Relaxed structures: SrTiO3/CaTiO3 on NaNbO3(001)

Each layer is strained to the substrate's lattice, and an alloy is one ordered cell. In a superlattice, the layers' middles were held while the interfaces relaxed.

Bulk CaTiO3, strained in its (001) plane, started from a⁻a⁻c⁺ tilts (CaTiO3), relaxed in r2SCAN:
{"group": "Pnma", "cell": {"a": 5.492, "b": 7.551, "c": 5.492}, "sites": [["Ca", "4c", 0.0382, 0.75, 0.4926], ["O", "4c", 0.0187, 0.25, 0.0788], ["O", "8d", 0.2148, 0.041, 0.7151], ["Ti", "4a", 0, 0, 0]]}

Bulk CaTiO3, strained in its (001) plane, started from a⁻a⁻c⁻ tilts (CaTiO3), relaxed in r2SCAN:
{"group": "C2/c", "cell": {"a": 9.336, "b": 5.492, "c": 5.492, "beta": 126.02}, "sites": [["Ca", "4e", 0, 0.2618, 0.75], ["O", "4e", 0, 0.1658, 0.25], ["O", "8f", 0.2048, 0.4998, 0.2046], ["Ti", "4d", 0.25, 0.25, 0.5]]}

A superlattice of the two layers (11 Ca, 72 O, 13 Sr and 24 Ti atoms), relaxed in r2SCAN:
120
Lattice="5.492 0 0 0 5.492 0 0 -0.0019 46.2885" pbc="T T T"
Ti 2.709 2.641 0.002
Ti 0.037 5.387 0.002
O 3.947 1.219 0.215
O 4.291 3.965 0.214
Ca 5.473 2.541 1.846
Ca 2.765 5.287 1.846
O 0.388 0.081 1.89
O 2.358 2.827 1.89
O 3.907 1.117 3.472
O 4.331 3.863 3.472
Ti 5.465 0.084 3.785
Ti 2.773 2.83 3.785
O 1.144 1.551 4.08
O 1.602 4.297 4.08
Ca 2.699 0.233 5.655
O 3.182 2.622 5.664
Ca 0.047 2.979 5.655
O 5.056 5.368 5.664
O 1.181 1.567 7.241
O 1.565 4.313 7.241
Ti 0 0 7.551
Ti 2.746 2.746 7.551
O 3.927 1.179 7.861
O 4.311 3.925 7.861
O 0.433 0.103 9.439
Ca 5.451 2.536 9.439
O 2.313 2.849 9.439
Ca 2.787 5.282 9.439
O 3.927 1.179 11.017
O 4.311 3.925 11.017
Ti 0 0 11.326
Ti 2.746 2.746 11.326
O 1.181 1.567 11.636
O 1.565 4.313 11.636
Ca 2.705 0.21 13.214
O 3.179 2.643 13.214
Ca 0.041 2.956 13.214
O 5.059 5.389 13.214
O 1.163 1.549 14.779
O 1.587 4.297 14.802
Ti 5.465 0.077 15.096
Ti 2.752 2.816 15.093
O 3.92 1.14 15.401
O 4.314 3.891 15.418
O 0.413 0.137 16.991
Ca 5.444 2.547 17.035
O 2.327 2.813 16.986
Ca 2.767 5.281 17.003
O 3.899 1.207 18.622
O 4.288 3.973 18.603
Ti 2.693 2.664 18.875
Ti 0.01 5.41 18.864
O 1.529 4.316 19.067
O 1.144 1.619 19.186
Sr 2.727 0.084 20.834
O 3.072 2.766 20.801
O 5.247 5.384 20.808
Ca 5.484 2.895 20.864
O 1.234 1.499 22.536
O 1.462 4.202 22.62
Ti 5.469 0.073 22.729
Ti 2.766 2.812 22.73
O 3.997 1.251 22.867
O 4.22 4.007 22.901
O 0.144 0.033 24.696
Sr 2.749 0.004 24.725
O 2.611 2.719 24.698
Sr 0.005 2.759 24.71
O 4.211 1.46 26.61
O 4.039 4.204 26.586
Ti 0.013 0.001 26.656
O 1.472 1.279 26.736
Ti 2.737 2.741 26.655
O 1.286 4.028 26.709
Sr 5.489 2.74 28.62
O 2.789 2.757 28.621
Sr 2.754 5.482 28.623
O 5.452 5.488 28.62
Ti 0 -0.001 30.582
O 4.008 1.261 30.584
O 1.262 1.484 30.58
Ti 2.746 2.745 30.582
O 4.23 4.007 30.584
O 1.484 4.23 30.58
O 0.003 -0.001 32.545
Sr 2.746 -0.001 32.545
Sr 0 2.745 32.545
O 2.743 2.745 32.545
Ti 0 -0.001 34.508
O 1.484 1.261 34.51
O 4.23 1.483 34.507
Ti 2.746 2.745 34.508
O 1.262 4.007 34.51
O 4.008 4.229 34.507
Sr 2.746 -0.001 36.472
O 5.489 -0.001 36.472
Sr 0 2.745 36.472
O 2.749 2.745 36.472
Ti 0.008 0 38.435
O 1.266 1.481 38.406
Ti 2.738 2.746 38.435
O 1.48 4.227 38.406
O 4.018 1.273 38.463
O 4.22 4.019 38.463
Sr 2.746 0.005 40.391
O 2.667 2.742 40.396
Sr 0 2.751 40.391
O 0.079 5.487 40.396
O 4.191 1.441 42.267
O 4.047 4.187 42.268
Ti 5.483 0.005 42.361
O 1.438 1.304 42.44
Ti 2.755 2.751 42.361
O 1.308 4.05 42.44
Sr 2.75 -0.002 44.28
O 2.921 2.735 44.321
Sr 5.488 2.744 44.28
O 5.317 5.481 44.321
O 1.205 1.546 46.097
O 1.541 4.292 46.097
